Relaxed structures from a DFT study of N2O adsorbed on 4H-SiC(0001), with one H on each top Si atom

They can include metastable forms and reference structures, such as a clean host or a free molecule. Learned potentials proposed many of the starting structures, and made any amorphous part.

A slab (C48H24N2OSi48), relaxed in r2SCAN+rVV10 with the first 36 atoms held:
123
Lattice="10.6518 0 0 -5.3259 9.2248 0 0 0 28" pbc="T T F"
H 0 0 5
H 5.326 0 5
H 2.663 1.537 5
H 7.989 1.537 5
H 0 3.075 5
H 5.326 3.075 5
H -2.663 4.612 5
H 2.663 4.612 5
H 0 6.15 5
H 5.326 6.15 5
H -2.663 7.687 5
H 2.663 7.687 5
C 0 0 6.098
C 5.326 0 6.098
C 2.663 1.537 6.098
C 7.989 1.537 6.098
C 0 3.075 6.098
C 5.326 3.075 6.098
C -2.663 4.612 6.098
C 2.663 4.612 6.098
C 0 6.15 6.098
C 5.326 6.15 6.098
C -2.663 7.687 6.098
C 2.663 7.687 6.098
Si 3.551 0 6.729
Si 8.877 0 6.729
Si 0.888 1.537 6.729
Si 6.213 1.537 6.729
Si -1.775 3.075 6.729
Si 3.551 3.075 6.729
Si 0.888 4.612 6.729
Si 6.213 4.612 6.729
Si -1.775 6.15 6.729
Si 3.551 6.15 6.729
Si -4.438 7.687 6.729
Si 0.888 7.687 6.729
C 3.551 0 8.617
C 8.877 0 8.617
C 0.888 1.537 8.617
C 6.214 1.537 8.617
C -1.775 3.075 8.617
C 3.551 3.075 8.617
C 0.888 4.612 8.617
C 6.214 4.612 8.617
C -1.775 6.15 8.617
C 3.551 6.15 8.617
C -4.438 7.687 8.617
C 0.888 7.687 8.617
Si 0 0 9.246
Si 5.326 0 9.246
Si 2.663 1.537 9.246
Si 7.989 1.537 9.246
Si 0 3.075 9.246
Si 5.326 3.075 9.246
Si -2.663 4.612 9.246
Si 2.663 4.612 9.246
Si 0 6.15 9.246
Si 5.326 6.15 9.246
Si -2.663 7.687 9.246
Si 2.663 7.687 9.246
C 0 0 11.129
C 5.326 0 11.129
C 2.663 1.537 11.129
C 7.989 1.537 11.13
C 0 3.075 11.129
C 5.326 3.075 11.129
C -2.663 4.612 11.129
C 2.663 4.612 11.129
C 0 6.15 11.129
C 5.326 6.15 11.13
C -2.663 7.687 11.129
C 2.663 7.687 11.129
Si 1.776 0 11.764
Si 7.101 0 11.764
Si -0.887 1.537 11.764
Si 4.439 1.537 11.764
Si 1.776 3.075 11.764
Si 7.101 3.075 11.764
Si -0.887 4.612 11.763
Si 4.439 4.612 11.764
Si -3.55 6.15 11.764
Si 1.775 6.15 11.763
Si -0.887 7.688 11.764
Si 4.439 7.687 11.764
C 1.775 0 13.655
C 7.102 0 13.656
C -0.887 1.538 13.656
C 4.439 1.537 13.655
C 1.776 3.075 13.657
C 7.101 3.075 13.657
C -0.887 4.613 13.655
C 4.439 4.612 13.656
C -3.55 6.15 13.656
C 1.775 6.15 13.655
C -0.888 7.688 13.655
C 4.439 7.688 13.657
Si 0.001 0 14.273
Si 5.326 0 14.273
Si 2.664 1.536 14.274
Si 7.989 1.537 14.273
Si 0 3.075 14.27
Si 5.326 3.074 14.273
Si -2.662 4.612 14.273
Si 2.663 4.613 14.269
Si 0 6.151 14.273
Si 5.326 6.15 14.273
Si -2.663 7.688 14.273
Si 2.663 7.687 14.273
H 0.002 0.002 15.764
H 5.326 0 15.763
H 2.666 1.532 15.762
H 7.99 1.538 15.764
H -0.003 3.076 15.761
H 5.324 3.075 15.764
H -2.66 4.612 15.764
H 2.665 4.617 15.76
H 5.326 6.149 15.764
H 0 6.151 15.761
H -2.662 7.688 15.763
H 2.662 7.685 15.764
O 1.892 2.937 18.093
N 1.303 3.954 18.199
N 0.74 4.925 18.294

A slab (C48H24N2OSi48), relaxed in r2SCAN+rVV10 with the first 36 atoms held:
123
Lattice="10.6518 0 0 -5.3259 9.2248 0 0 0 28" pbc="T T F"
H 0 0 5
H 5.326 0 5
H 2.663 1.537 5
H 7.989 1.537 5
H 0 3.075 5
H 5.326 3.075 5
H -2.663 4.612 5
H 2.663 4.612 5
H 0 6.15 5
H 5.326 6.15 5
H -2.663 7.687 5
H 2.663 7.687 5
C 0 0 6.098
C 5.326 0 6.098
C 2.663 1.537 6.098
C 7.989 1.537 6.098
C 0 3.075 6.098
C 5.326 3.075 6.098
C -2.663 4.612 6.098
C 2.663 4.612 6.098
C 0 6.15 6.098
C 5.326 6.15 6.098
C -2.663 7.687 6.098
C 2.663 7.687 6.098
Si 3.551 0 6.729
Si 8.877 0 6.729
Si 0.888 1.537 6.729
Si 6.213 1.537 6.729
Si -1.775 3.075 6.729
Si 3.551 3.075 6.729
Si 0.888 4.612 6.729
Si 6.213 4.612 6.729
Si -1.775 6.15 6.729
Si 3.551 6.15 6.729
Si -4.438 7.687 6.729
Si 0.888 7.687 6.729
C 3.551 0 8.617
C 8.877 0 8.617
C 0.888 1.537 8.617
C 6.214 1.537 8.617
C -1.775 3.075 8.617
C 3.551 3.075 8.617
C 0.888 4.612 8.617
C 6.214 4.612 8.617
C -1.775 6.15 8.617
C 3.551 6.15 8.617
C -4.438 7.687 8.617
C 0.888 7.687 8.617
Si 0 0 9.246
Si 5.326 0 9.246
Si 2.663 1.537 9.246
Si 7.989 1.538 9.246
Si 0 3.075 9.246
Si 5.326 3.075 9.246
Si -2.663 4.612 9.246
Si 2.663 4.612 9.246
Si 0 6.15 9.246
Si 5.326 6.15 9.246
Si -2.663 7.687 9.246
Si 2.663 7.687 9.246
C 0.001 0 11.129
C 5.326 0 11.129
C 2.663 1.537 11.129
C 7.989 1.538 11.129
C 0 3.075 11.129
C 5.326 3.075 11.13
C -2.663 4.612 11.129
C 2.663 4.613 11.129
C 0 6.15 11.129
C 5.326 6.15 11.129
C -2.663 7.687 11.129
C 2.663 7.687 11.13
Si 1.776 0 11.764
Si 7.102 0 11.764
Si -0.887 1.538 11.763
Si 4.439 1.538 11.764
Si 1.775 3.075 11.763
Si 7.102 3.075 11.764
Si -0.887 4.613 11.763
Si 4.439 4.613 11.764
Si -3.55 6.15 11.764
Si 1.776 6.15 11.764
Si -0.887 7.687 11.764
Si 4.439 7.687 11.764
C 1.776 0 13.657
C 7.101 0 13.657
C -0.887 1.538 13.655
C 4.439 1.538 13.656
C 1.776 3.075 13.655
C 7.102 3.075 13.656
C -0.887 4.613 13.655
C 4.439 4.613 13.657
C -3.55 6.149 13.655
C 1.776 6.15 13.656
C -0.887 7.687 13.655
C 4.439 7.688 13.656
Si 0 0.001 14.269
Si 5.326 -0.001 14.273
Si 2.663 1.538 14.269
Si 7.99 1.538 14.273
Si 0 3.076 14.272
Si 5.327 3.075 14.273
Si -2.662 4.613 14.273
Si 2.663 4.612 14.273
Si 0 6.15 14.273
Si 5.327 6.15 14.273
Si -2.662 7.686 14.274
Si 2.663 7.687 14.273
H 5.324 0 15.764
H 10.649 0.002 15.761
H 2.665 1.542 15.76
H 7.992 1.538 15.764
H 0 3.076 15.761
H 5.326 3.074 15.763
H -2.662 4.613 15.763
H 2.662 4.61 15.764
H 0 6.15 15.763
H 5.328 6.152 15.764
H -2.66 7.682 15.762
H 2.664 7.688 15.764
O -3.44 9.091 18.087
N 1.302 0.885 18.196
N 0.744 1.858 18.295

A slab (C48H24N2OSi48), relaxed in r2SCAN+rVV10 with the first 36 atoms held:
123
Lattice="10.6518 0 0 -5.3259 9.2248 0 0 0 28" pbc="T T F"
H 0 0 5
H 5.326 0 5
H 2.663 1.537 5
H 7.989 1.537 5
H 0 3.075 5
H 5.326 3.075 5
H -2.663 4.612 5
H 2.663 4.612 5
H 0 6.15 5
H 5.326 6.15 5
H -2.663 7.687 5
H 2.663 7.687 5
C 0 0 6.098
C 5.326 0 6.098
C 2.663 1.537 6.098
C 7.989 1.537 6.098
C 0 3.075 6.098
C 5.326 3.075 6.098
C -2.663 4.612 6.098
C 2.663 4.612 6.098
C 0 6.15 6.098
C 5.326 6.15 6.098
C -2.663 7.687 6.098
C 2.663 7.687 6.098
Si 3.551 0 6.729
Si 8.877 0 6.729
Si 0.888 1.537 6.729
Si 6.213 1.537 6.729
Si -1.775 3.075 6.729
Si 3.551 3.075 6.729
Si 0.888 4.612 6.729
Si 6.213 4.612 6.729
Si -1.775 6.15 6.729
Si 3.551 6.15 6.729
Si -4.438 7.687 6.729
Si 0.888 7.687 6.729
C 3.551 0 8.617
C 8.877 0 8.616
C 0.888 1.537 8.617
C 6.214 1.537 8.616
C -1.775 3.075 8.617
C 3.551 3.075 8.617
C 0.888 4.612 8.617
C 6.214 4.612 8.617
C -1.775 6.15 8.617
C 3.551 6.15 8.617
C -4.438 7.687 8.617
C 0.888 7.687 8.617
Si 0 0 9.246
Si 5.326 0 9.245
Si 2.663 1.538 9.246
Si 7.989 1.537 9.245
Si 0 3.075 9.247
Si 5.326 3.075 9.246
Si -2.663 4.612 9.247
Si 2.663 4.612 9.246
Si 0 6.149 9.246
Si 5.327 6.15 9.246
Si -2.663 7.687 9.246
Si 2.663 7.687 9.245
C 0 -0.001 11.129
C 5.326 0 11.129
C 2.663 1.538 11.13
C 7.989 1.537 11.127
C 0 3.075 11.13
C 5.326 3.075 11.129
C -2.662 4.612 11.13
C 2.663 4.613 11.13
C 0 6.149 11.13
C 5.327 6.15 11.13
C -2.662 7.687 11.13
C 2.664 7.687 11.129
Si 1.775 0 11.764
Si 7.102 0 11.76
Si -0.888 1.537 11.763
Si 4.438 1.538 11.763
Si 1.775 3.075 11.766
Si 7.101 3.074 11.763
Si -0.888 4.611 11.768
Si 4.439 4.612 11.764
Si -3.55 6.15 11.766
Si 1.776 6.15 11.764
Si -0.887 7.687 11.764
Si 4.439 7.687 11.763
C 1.775 0 13.654
C 7.102 0.001 13.653
C -0.888 1.537 13.653
C 4.438 1.537 13.657
C 1.776 3.075 13.659
C 7.101 3.074 13.653
C -0.887 4.614 13.662
C 4.439 4.612 13.654
C -3.55 6.15 13.659
C 1.771 6.15 13.657
C -0.884 7.683 13.657
C 4.438 7.687 13.657
Si 0 0.001 14.271
Si 5.327 -0.001 14.263
Si 2.662 1.537 14.273
Si 7.99 1.539 14.271
Si 0 3.072 14.279
Si 5.327 3.075 14.271
Si 2.664 4.613 14.276
Si 7.987 4.611 14.279
Si -0.003 6.144 14.269
Si 5.326 6.149 14.273
Si -2.663 7.688 14.276
Si 2.662 7.688 14.263
H -0.001 0.001 15.762
H 2.664 1.533 15.764
H 7.989 1.537 15.761
H -0.002 3.043 15.766
H 5.328 3.075 15.762
H 2.683 4.611 15.765
H 7.963 4.594 15.766
H 5.322 6.149 15.764
H -2.674 7.703 15.765
H 2.656 7.693 15.758
H 0.009 9.221 15.758
O -0.066 6.035 15.909
H 0.324 6.722 16.454
N -1.32 3.9 18.412
N -0.803 4.826 18.672

A slab (C48H24N2OSi48), relaxed in r2SCAN+rVV10 with the first 36 atoms held:
123
Lattice="10.6518 0 0 -5.3259 9.2248 0 0 0 28" pbc="T T F"
H 0 0 5
H 5.326 0 5
H 2.663 1.537 5
H 7.989 1.537 5
H 0 3.075 5
H 5.326 3.075 5
H -2.663 4.612 5
H 2.663 4.612 5
H 0 6.15 5
H 5.326 6.15 5
H -2.663 7.687 5
H 2.663 7.687 5
C 0 0 6.098
C 5.326 0 6.098
C 2.663 1.537 6.098
C 7.989 1.537 6.098
C 0 3.075 6.098
C 5.326 3.075 6.098
C -2.663 4.612 6.098
C 2.663 4.612 6.098
C 0 6.15 6.098
C 5.326 6.15 6.098
C -2.663 7.687 6.098
C 2.663 7.687 6.098
Si 3.551 0 6.729
Si 8.877 0 6.729
Si 0.888 1.537 6.729
Si 6.213 1.537 6.729
Si -1.775 3.075 6.729
Si 3.551 3.075 6.729
Si 0.888 4.612 6.729
Si 6.213 4.612 6.729
Si -1.775 6.15 6.729
Si 3.551 6.15 6.729
Si -4.438 7.687 6.729
Si 0.888 7.687 6.729
C 3.551 -0.001 8.617
C 8.877 0 8.617
C 0.888 1.537 8.617
C 6.214 1.537 8.617
C -1.775 3.075 8.617
C 3.551 3.074 8.617
C 0.888 4.612 8.616
C 6.214 4.612 8.617
C -1.775 6.15 8.617
C 3.551 6.15 8.617
C -4.438 7.687 8.617
C 0.888 7.687 8.616
Si 0 0 9.246
Si 5.326 0 9.245
Si 2.663 1.537 9.246
Si 7.989 1.538 9.246
Si 0 3.075 9.245
Si 5.326 3.075 9.247
Si -2.663 4.612 9.247
Si 2.663 4.612 9.245
Si 0 6.15 9.245
Si 5.327 6.15 9.247
Si -2.663 7.687 9.247
Si 2.663 7.688 9.245
C 0 -0.001 11.13
C 5.326 0 11.128
C 2.663 1.536 11.129
C 7.989 1.538 11.129
C 0 3.075 11.128
C 5.326 3.075 11.13
C -2.663 4.613 11.131
C 2.664 4.612 11.129
C 0 6.15 11.127
C 5.327 6.15 11.13
C -2.663 7.686 11.131
C 2.664 7.688 11.129
Si 7.101 0.001 11.762
Si -0.888 1.537 11.763
Si 4.438 1.537 11.763
Si 1.775 3.074 11.762
Si 7.101 3.076 11.766
Si -0.887 4.612 11.763
Si 4.439 4.613 11.765
Si -3.55 6.15 11.769
Si 1.775 6.15 11.76
Si -0.887 7.687 11.763
Si 4.439 7.687 11.765
Si -3.551 9.223 11.766
C 7.102 0 13.655
C -0.887 1.537 13.654
C 4.439 1.537 13.654
C 1.776 3.074 13.654
C 7.101 3.075 13.66
C -0.887 4.612 13.653
C 4.441 4.617 13.658
C 1.775 6.149 13.652
C 7.099 6.15 13.663
C -0.887 7.687 13.653
C 4.441 7.682 13.658
C -3.551 9.224 13.66
Si -0.001 0 14.276
Si 5.326 -0.001 14.27
Si 2.664 1.536 14.272
Si 7.99 1.538 14.273
Si 0 3.075 14.27
Si 5.325 3.075 14.276
Si -2.661 4.612 14.281
Si 2.663 4.612 14.26
Si 0 6.149 14.269
Si 5.333 6.149 14.276
Si -2.66 7.687 14.281
Si 2.663 7.687 14.261
H -0.009 0.018 15.765
H 2.666 1.543 15.763
H 7.992 1.532 15.763
H 0.002 3.076 15.761
H 5.316 3.056 15.765
H -2.633 4.6 15.768
H 2.657 4.612 15.753
H 0.006 6.149 15.76
H -2.633 7.699 15.768
H 2.658 7.685 15.755
H 0.001 9.223 15.761
O 5.459 6.149 15.912
H 4.679 6.143 16.474
N 3.226 6.094 18.155
N 2.419 6.049 18.889

A slab (C48H24N2OSi48), relaxed in r2SCAN+rVV10 with the first 36 atoms held:
123
Lattice="10.6518 0 0 -5.3259 9.2248 0 0 0 28" pbc="T T F"
H 0 0 5
H 5.326 0 5
H 2.663 1.537 5
H 7.989 1.537 5
H 0 3.075 5
H 5.326 3.075 5
H -2.663 4.612 5
H 2.663 4.612 5
H 0 6.15 5
H 5.326 6.15 5
H -2.663 7.687 5
H 2.663 7.687 5
C 0 0 6.098
C 5.326 0 6.098
C 2.663 1.537 6.098
C 7.989 1.537 6.098
C 0 3.075 6.098
C 5.326 3.075 6.098
C -2.663 4.612 6.098
C 2.663 4.612 6.098
C 0 6.15 6.098
C 5.326 6.15 6.098
C -2.663 7.687 6.098
C 2.663 7.687 6.098
Si 3.551 0 6.729
Si 8.877 0 6.729
Si 0.888 1.537 6.729
Si 6.213 1.537 6.729
Si -1.775 3.075 6.729
Si 3.551 3.075 6.729
Si 0.888 4.612 6.729
Si 6.213 4.612 6.729
Si -1.775 6.15 6.729
Si 3.551 6.15 6.729
Si -4.438 7.687 6.729
Si 0.888 7.687 6.729
C 3.551 0 8.617
C 8.877 0 8.617
C 0.888 1.538 8.617
C 6.214 1.537 8.617
C -1.775 3.075 8.617
C 3.551 3.075 8.616
C 0.888 4.612 8.617
C 6.214 4.612 8.617
C -1.775 6.15 8.617
C 3.551 6.15 8.616
C -4.438 7.688 8.617
C 0.888 7.687 8.617
Si 0 0.001 9.246
Si 5.326 -0.001 9.246
Si 2.663 1.537 9.245
Si 7.989 1.538 9.246
Si 0 3.075 9.247
Si 5.326 3.074 9.245
Si -2.662 4.612 9.246
Si 2.663 4.612 9.245
Si 0 6.149 9.247
Si 5.326 6.15 9.245
Si -2.663 7.687 9.246
Si 2.663 7.687 9.245
C 0 0.001 11.129
C 2.663 1.537 11.128
C 7.989 1.538 11.13
C 0 3.075 11.131
C 5.327 3.074 11.129
C -2.662 4.612 11.13
C 2.663 4.612 11.127
C 0 6.149 11.131
C 5.327 6.15 11.129
C -2.663 7.687 11.13
C 2.663 7.688 11.128
C 0 9.224 11.129
Si 1.775 0 11.763
Si 7.101 0 11.763
Si -0.888 1.538 11.766
Si 4.438 1.537 11.762
Si 1.776 3.075 11.763
Si 7.102 3.075 11.765
Si -0.887 4.612 11.769
Si 4.438 4.612 11.76
Si -3.55 6.149 11.765
Si 1.776 6.15 11.763
Si -0.888 7.686 11.766
Si 4.438 7.688 11.762
C 1.776 0 13.654
C 7.102 0 13.654
C -0.888 1.538 13.66
C 4.439 1.537 13.655
C 1.776 3.075 13.653
C 7.104 3.08 13.658
C -0.889 4.612 13.663
C 4.438 4.612 13.652
C -3.548 6.145 13.657
C 1.776 6.15 13.653
C -0.888 7.687 13.66
C 4.439 7.688 13.654
Si 0.001 0.001 14.272
Si 5.327 -0.001 14.272
Si 2.663 1.538 14.27
Si 7.988 1.537 14.276
Si 0.003 3.075 14.281
Si 5.326 3.075 14.261
Si -2.656 4.612 14.276
Si 2.663 4.612 14.268
Si 0.003 6.15 14.281
Si 5.326 6.15 14.261
Si -2.664 7.687 14.276
Si 2.663 7.687 14.27
H 5.329 0.005 15.763
H 2.664 1.539 15.761
H 7.98 1.518 15.765
H 0.03 3.063 15.767
H 5.321 3.077 15.755
H 2.669 4.612 15.76
H 5.321 6.149 15.754
H 0.03 6.162 15.767
H -2.672 7.706 15.765
H 2.665 7.686 15.761
H -5.323 9.22 15.763
O -2.529 4.613 15.911
H 7.343 4.615 16.474
N 5.916 4.641 18.169
N 5.127 4.663 18.924
